Relaxed structures from a DFT study of Si2Cl6 adsorbed on α-cristobalite SiO2(101) with 4.9 Si-CH3 per nm²

They can include metastable forms and reference structures, such as a clean host or a free molecule. Learned potentials proposed many of the starting structures, and made any amorphous part.

A slab (C8Cl6H32O56Si34), relaxed in r2SCAN+rVV10 with the first 40 atoms held:
136
Lattice="12.8567 0 0 -2.0524 12.6918 0 0 0 30" pbc="T T F"
H 7.08 2.814 5
H 3.353 5.987 5
H -0.375 9.16 5
H 8.755 12.333 5
H 1.73 0.184 5.474
H 10.859 3.357 5.474
H 7.132 6.53 5.474
H 3.405 9.703 5.474
O 5.86 1.102 6.332
O 2.133 4.275 6.332
O 11.262 7.448 6.332
O 7.535 10.621 6.332
Si 6.589 2.542 6.355
Si 2.862 5.715 6.355
Si -0.866 8.888 6.355
Si 8.264 12.061 6.355
Si 2.254 0.294 6.843
O 9.267 0.518 6.773
Si 11.383 3.467 6.843
O 5.539 3.691 6.773
Si 7.656 6.64 6.843
O 1.812 6.864 6.773
Si 3.929 9.813 6.843
O 10.941 10.037 6.773
O 0 2.816 6.898
O 9.129 5.989 6.898
O 5.402 9.162 6.898
O 1.675 12.335 6.898
Si 5.232 0.017 7.345
O 2.383 1.84 7.29
Si 1.505 3.19 7.345
O 11.512 5.013 7.29
Si 10.634 6.363 7.345
O 7.785 8.186 7.29
Si 6.907 9.536 7.345
O 4.058 11.358 7.29
O 7.806 2.577 7.414
O 4.078 5.75 7.414
O 0.351 8.923 7.414
O 9.48 12.096 7.414
Si 9.104 1.72 7.84
Si 5.376 4.893 7.842
Si 1.648 8.066 7.841
Si 10.778 11.239 7.841
O 10.408 2.672 7.866
O 6.681 5.845 7.865
O 2.953 9.018 7.865
O -0.774 12.191 7.865
O 5.276 0.629 8.843
O 1.551 3.803 8.842
O 10.68 6.981 8.841
O 6.956 10.17 8.835
O 8.891 1.118 9.319
O 5.169 4.299 9.327
O 1.437 7.465 9.322
O 10.567 10.637 9.32
Si 4.747 0.353 10.342
Si 1.024 3.53 10.342
O 9.414 5.26 10.348
Si 10.154 6.694 10.34
O 5.682 8.429 10.291
Si 6.42 9.865 10.326
O 0.276 2.101 10.372
O 1.935 11.621 10.363
O 11.014 0.584 10.809
Si 9.547 1.258 10.786
O 3.717 1.518 10.773
O 7.286 3.769 10.829
Si 5.821 4.446 10.797
O -0.01 4.692 10.767
O 3.557 6.937 10.815
Si 2.092 7.615 10.789
O 9.112 7.845 10.782
O -0.176 10.099 10.822
Si -1.639 10.782 10.789
O 5.375 11.007 10.787
O 9.696 2.806 11.232
O 5.966 5.995 11.243
O 2.244 9.165 11.225
O -1.481 12.332 11.227
Si 12.499 0.97 11.348
Si 8.782 4.146 11.344
Si 5.052 7.338 11.314
Si 1.312 10.492 11.347
O 5.962 0.375 11.412
O 2.241 3.568 11.409
O 11.367 6.73 11.414
O 7.626 9.884 11.407
O 8.584 0.493 11.828
O 4.857 3.684 11.844
O 1.127 6.864 11.842
O 10.244 10.03 11.833
Si 3.553 2.718 11.857
Si -0.171 5.888 11.856
Si 8.95 9.052 11.857
Si 5.226 12.222 11.858
C 4.994 8.002 13.03
C 12.408 1.53 13.104
C 8.725 4.741 13.088
H 4.234 8.784 13.09
C 1.234 11.06 13.101
H 11.578 2.229 13.225
H 7.942 5.493 13.193
H 0.398 11.749 13.228
H 5.944 8.43 13.35
H 0.462 2.03 13.437
H 9.665 5.192 13.407
H 2.142 11.574 13.419
H 2.585 1.323 13.645
C 3.361 2.085 13.575
C -0.335 5.242 13.572
C 8.79 8.445 13.589
C 5.069 11.632 13.596
H 11.744 4.484 13.656
H 4.72 7.213 13.73
H 7.987 7.717 13.713
H 4.237 10.943 13.741
H 12.226 0.677 13.761
H 8.492 3.918 13.768
H 1.071 10.21 13.768
H 4.298 1.641 13.918
H 0.61 4.79 13.882
H 9.724 7.97 13.897
H 5.986 11.118 13.893
H 3.105 2.896 14.26
H -0.563 6.048 14.273
H 8.601 9.279 14.268
H 4.929 12.482 14.267
Cl 5.494 4.724 14.943
Cl 2.205 7.297 15.317
Cl 6.163 7.522 16.611
Si 5.154 5.756 16.66
Cl 1.903 4.357 16.836
Si 2.867 6.152 16.861
Cl 5.776 4.662 18.258
Cl 2.503 7.098 18.625

A slab (C8Cl6H32O56Si34), relaxed in r2SCAN+rVV10 with the first 40 atoms held:
136
Lattice="12.8567 0 0 -2.0524 12.6918 0 0 0 30" pbc="T T F"
H 7.08 2.814 5
H 3.353 5.987 5
H -0.375 9.16 5
H 8.755 12.333 5
H 1.73 0.184 5.474
H 10.859 3.357 5.474
H 7.132 6.53 5.474
H 3.405 9.703 5.474
O 5.86 1.102 6.332
O 2.133 4.275 6.332
O 11.262 7.448 6.332
O 7.535 10.621 6.332
Si 6.589 2.542 6.355
Si 2.862 5.715 6.355
Si -0.866 8.888 6.355
Si 8.264 12.061 6.355
Si 2.254 0.294 6.843
O 9.267 0.518 6.773
Si 11.383 3.467 6.843
O 5.539 3.691 6.773
Si 7.656 6.64 6.843
O 1.812 6.864 6.773
Si 3.929 9.813 6.843
O 10.941 10.037 6.773
O 0 2.816 6.898
O 9.129 5.989 6.898
O 5.402 9.162 6.898
O 1.675 12.335 6.898
Si 5.232 0.017 7.345
O 2.383 1.84 7.29
Si 1.505 3.19 7.345
O 11.512 5.013 7.29
Si 10.634 6.363 7.345
O 7.785 8.186 7.29
Si 6.907 9.536 7.345
O 4.058 11.358 7.29
O 7.806 2.577 7.414
O 4.078 5.75 7.414
O 0.351 8.923 7.414
O 9.48 12.096 7.414
Si 9.103 1.719 7.841
Si 5.375 4.892 7.841
Si 1.649 8.066 7.843
Si 10.777 11.239 7.84
O 10.408 2.672 7.866
O 6.681 5.844 7.865
O 2.953 9.019 7.865
O -0.774 12.191 7.865
O 5.275 0.628 8.843
O 1.548 3.804 8.841
O 10.674 6.974 8.844
O 6.957 10.17 8.835
O 8.89 1.121 9.322
O 5.16 4.294 9.322
O 1.441 7.47 9.326
O 10.564 10.637 9.319
Si 4.741 0.356 10.341
Si 1.017 3.532 10.34
Si 10.145 6.697 10.342
O 5.671 8.435 10.289
Si 6.414 9.869 10.324
O 0.265 2.105 10.37
O 9.4 5.266 10.37
O 1.928 11.624 10.366
O 11.006 0.588 10.819
Si 9.539 1.261 10.792
O 3.715 1.527 10.765
O 7.274 3.76 10.819
Si 5.812 4.443 10.791
O -0.017 4.697 10.761
O 3.552 6.942 10.836
Si 2.087 7.619 10.798
O 9.107 7.855 10.772
O -0.184 10.101 10.824
Si -1.646 10.785 10.789
O 5.37 11.014 10.776
O 9.684 2.809 11.242
O 5.967 5.995 11.223
O 2.233 9.169 11.241
O -1.488 12.336 11.223
Si 12.494 0.974 11.349
Si 5.055 7.338 11.315
O 5.955 0.379 11.413
O 2.231 3.569 11.41
Si 8.762 4.144 11.352
O 11.358 6.736 11.414
O 7.616 9.886 11.41
Si 1.303 10.498 11.352
O 8.574 0.494 11.832
O 4.846 3.695 11.846
O 1.115 6.863 11.843
O 10.234 10.038 11.833
Si 3.546 2.721 11.855
Si -0.182 5.888 11.853
Si 8.942 9.056 11.854
Si 5.217 12.221 11.856
C 5.033 7.989 13.036
C 12.412 1.534 13.105
C 8.665 4.721 13.103
H 4.223 8.712 13.143
C 1.211 11.078 13.101
H 11.572 2.219 13.234
H 7.855 5.446 13.203
H 0.386 11.786 13.206
H 5.963 8.486 13.309
H 0.46 2.051 13.428
H 9.584 5.198 13.445
H 2.123 11.576 13.433
H 2.581 1.308 13.627
C 3.352 2.075 13.567
H 11.708 4.474 13.622
C -0.368 5.232 13.564
C 8.787 8.432 13.58
C 5.046 11.61 13.585
H 4.858 7.179 13.746
H 7.994 7.693 13.691
H 4.224 10.905 13.704
H 12.252 0.68 13.767
H 8.448 3.881 13.767
H 1.017 10.238 13.771
H 4.291 1.636 13.911
H 0.569 4.776 13.892
H 9.726 7.964 13.883
H 5.966 11.105 13.89
H 3.087 2.879 14.256
H -0.615 6.03 14.267
H 8.587 9.255 14.27
H 4.881 12.446 14.268
Cl 1.994 7.594 14.951
Cl 5.183 4.868 15.3
Cl 4.635 8.874 16.531
Si 3.126 7.515 16.637
Cl 2.411 4.067 16.943
Si 3.984 5.36 16.87
Cl 1.966 7.916 18.26
Cl 5.048 5.242 18.6

A slab (C8Cl6H32O56Si34), relaxed in r2SCAN+rVV10 with the first 40 atoms held:
136
Lattice="12.8567 0 0 -2.0524 12.6918 0 0 0 30" pbc="T T F"
H 7.08 2.814 5
H 3.353 5.987 5
H -0.375 9.16 5
H 8.755 12.333 5
H 1.73 0.184 5.474
H 10.859 3.357 5.474
H 7.132 6.53 5.474
H 3.405 9.703 5.474
O 5.86 1.102 6.332
O 2.133 4.275 6.332
O 11.262 7.448 6.332
O 7.535 10.621 6.332
Si 6.589 2.542 6.355
Si 2.862 5.715 6.355
Si -0.866 8.888 6.355
Si 8.264 12.061 6.355
Si 2.254 0.294 6.843
O 9.267 0.518 6.773
Si 11.383 3.467 6.843
O 5.539 3.691 6.773
Si 7.656 6.64 6.843
O 1.812 6.864 6.773
Si 3.929 9.813 6.843
O 10.941 10.037 6.773
O 0 2.816 6.898
O 9.129 5.989 6.898
O 5.402 9.162 6.898
O 1.675 12.335 6.898
Si 5.232 0.017 7.345
O 2.383 1.84 7.29
Si 1.505 3.19 7.345
O 11.512 5.013 7.29
Si 10.634 6.363 7.345
O 7.785 8.186 7.29
Si 6.907 9.536 7.345
O 4.058 11.358 7.29
O 7.806 2.577 7.414
O 4.078 5.75 7.414
O 0.351 8.923 7.414
O 9.48 12.096 7.414
Si 9.103 1.719 7.841
Si 5.375 4.892 7.841
Si 1.649 8.066 7.843
Si 10.777 11.239 7.84
O 10.408 2.672 7.866
O 6.681 5.844 7.865
O 2.954 9.019 7.865
O -0.774 12.191 7.865
O 5.274 0.63 8.843
O 1.549 3.804 8.841
O 10.674 6.974 8.844
O 6.956 10.168 8.835
O 8.889 1.121 9.321
O 5.159 4.294 9.322
O 1.442 7.473 9.327
O 10.562 10.637 9.318
Si 4.743 0.353 10.341
Si 1.018 3.53 10.339
Si 10.145 6.695 10.342
O 5.674 8.433 10.293
Si 6.416 9.867 10.325
O 0.267 2.102 10.367
O 9.4 5.264 10.368
O 1.935 11.619 10.361
O 11.007 0.587 10.816
Si 9.54 1.26 10.791
O 3.713 1.519 10.772
O 7.274 3.759 10.818
Si 5.811 4.441 10.791
O -0.019 4.692 10.761
O 3.552 6.944 10.837
Si 2.086 7.618 10.8
O 9.107 7.853 10.773
O -0.183 10.102 10.819
Si -1.645 10.784 10.787
O 5.372 11.012 10.778
O 9.685 2.809 11.241
O 5.967 5.993 11.225
O 2.23 9.167 11.249
O -1.488 12.335 11.223
Si 12.494 0.973 11.346
Si 5.056 7.336 11.317
O 5.958 0.378 11.411
O 2.232 3.566 11.409
Si 8.762 4.143 11.351
O 11.358 6.733 11.413
O 7.619 9.886 11.411
Si 1.302 10.5 11.35
O 8.576 0.493 11.833
O 4.847 3.69 11.844
O 1.115 6.857 11.841
O 10.238 10.035 11.833
Si 3.546 2.718 11.857
Si -0.184 5.884 11.853
Si 8.945 9.055 11.855
Si 5.219 12.221 11.856
C 5.032 7.986 13.039
C 12.411 1.536 13.102
C 8.666 4.72 13.101
H 4.243 8.732 13.136
C 1.201 11.097 13.092
H 11.566 2.215 13.23
H 7.852 5.442 13.202
H 0.407 11.842 13.169
H 5.974 8.456 13.323
H 0.456 2.059 13.424
H 9.583 5.201 13.443
H 2.126 11.557 13.44
H 2.57 1.333 13.65
C 3.355 2.085 13.574
H 11.708 4.469 13.622
C -0.37 5.229 13.564
C 8.792 8.431 13.581
C 5.047 11.611 13.586
H 4.824 7.183 13.747
H 8.004 7.687 13.693
H 4.221 10.911 13.707
H 12.256 0.681 13.765
H 8.453 3.879 13.765
H 0.953 10.274 13.765
H 4.289 1.632 13.913
H 0.568 4.774 13.892
H 9.734 7.968 13.883
H 5.964 11.101 13.89
H 3.112 2.9 14.259
H -0.617 6.027 14.267
H 8.588 9.253 14.27
H 4.888 12.449 14.269
Cl 1.931 7.698 14.88
Cl 5.075 4.937 15.405
Cl 4.534 8.94 16.546
Si 2.991 7.618 16.611
Cl 2.183 4.185 16.854
Si 3.785 5.445 16.895
Cl 1.777 8.069 18.181
Cl 4.73 5.297 18.69

A slab (C8Cl6H32O56Si34), relaxed in r2SCAN+rVV10 with the first 40 atoms held:
136
Lattice="12.8567 0 0 -2.0524 12.6918 0 0 0 30" pbc="T T F"
H 7.08 2.814 5
H 3.353 5.987 5
H -0.375 9.16 5
H 8.755 12.333 5
H 1.73 0.184 5.474
H 10.859 3.357 5.474
H 7.132 6.53 5.474
H 3.405 9.703 5.474
O 5.86 1.102 6.332
O 2.133 4.275 6.332
O 11.262 7.448 6.332
O 7.535 10.621 6.332
Si 6.589 2.542 6.355
Si 2.862 5.715 6.355
Si -0.866 8.888 6.355
Si 8.264 12.061 6.355
Si 2.254 0.294 6.843
O 9.267 0.518 6.773
Si 11.383 3.467 6.843
O 5.539 3.691 6.773
Si 7.656 6.64 6.843
O 1.812 6.864 6.773
Si 3.929 9.813 6.843
O 10.941 10.037 6.773
O 0 2.816 6.898
O 9.129 5.989 6.898
O 5.402 9.162 6.898
O 1.675 12.335 6.898
Si 5.232 0.017 7.345
O 2.383 1.84 7.29
Si 1.505 3.19 7.345
O 11.512 5.013 7.29
Si 10.634 6.363 7.345
O 7.785 8.186 7.29
Si 6.907 9.536 7.345
O 4.058 11.358 7.29
O 7.806 2.577 7.414
O 4.078 5.75 7.414
O 0.351 8.923 7.414
O 9.48 12.096 7.414
Si 9.103 1.72 7.841
Si 5.375 4.893 7.841
Si 1.648 8.066 7.844
Si 10.779 11.238 7.844
O 10.409 2.672 7.866
O 6.681 5.845 7.865
O 2.954 9.017 7.865
O -0.775 12.193 7.865
O 5.269 0.653 8.834
O 1.555 3.79 8.843
O 10.672 6.976 8.842
O 6.945 10.156 8.839
O 8.885 1.127 9.323
O 5.159 4.299 9.322
O 1.433 7.483 9.332
O 10.588 10.633 9.327
Si 4.717 0.373 10.322
Si 0.997 3.551 10.335
Si 10.128 6.721 10.339
Si 6.396 9.891 10.331
O 1.91 11.634 10.305
O 0.218 2.14 10.401
O 9.373 5.296 10.379
O 5.638 8.466 10.352
O -0.018 4.752 10.694
O 9.097 7.895 10.744
O 5.365 11.059 10.749
O 10.98 0.595 10.841
Si 9.52 1.282 10.798
O 3.685 1.533 10.769
O 7.261 3.777 10.837
Si 5.798 4.458 10.795
Si 2.067 7.636 10.81
Si -1.651 10.802 10.809
O 3.528 6.951 10.852
O -0.186 10.129 10.907
O 9.678 2.834 11.232
O 5.948 6.011 11.226
O 2.225 9.189 11.245
O -1.503 12.36 11.217
O 5.922 0.393 11.405
Si 12.468 0.988 11.367
O 2.201 3.582 11.418
Si 8.75 4.165 11.361
O 11.337 6.761 11.417
Si 5.024 7.344 11.352
O 7.603 9.925 11.41
Si 1.324 10.54 11.353
O 8.537 0.539 11.839
O 4.821 3.709 11.837
Si -0.201 5.901 11.829
Si 8.921 9.077 11.846
O 10.216 10.058 11.846
Si 5.194 12.248 11.844
Si 3.522 2.736 11.853
O 1.089 6.887 11.856
C 12.393 1.492 13.141
C 8.668 4.728 13.116
C 4.973 7.938 13.099
C 1.378 11.222 13.072
H 7.856 5.449 13.231
H 2.134 12.002 13.165
H 11.53 2.137 13.315
H 4.059 8.514 13.264
H 0.413 11.659 13.338
H 11.653 4.374 13.449
H 5.816 8.582 13.35
H 0.427 2.029 13.468
C -0.409 5.119 13.482
H 9.588 5.205 13.454
C 8.71 8.404 13.546
C 3.343 2.125 13.581
H 7.825 7.771 13.618
H 4.21 10.863 13.63
C 5.009 11.6 13.557
H 2.568 1.365 13.678
H 12.279 0.605 13.769
H 8.461 3.881 13.773
H 0.512 4.608 13.769
H 4.965 7.098 13.796
H 9.574 7.8 13.826
H 1.607 10.447 13.802
H 4.285 1.692 13.925
H 5.939 11.125 13.878
H 3.096 2.954 14.25
H -0.653 5.841 14.26
Cl -0.655 8.768 14.275
H 8.614 9.211 14.277
H 4.79 12.412 14.255
Cl 2.423 6.318 15.359
Si -0.286 8.473 16.247
Cl 3.147 9.458 16.156
Si 1.942 7.871 16.578
Cl 11.369 6.978 16.935
Cl -0.667 10.185 17.28
Cl 2.198 7.327 18.521
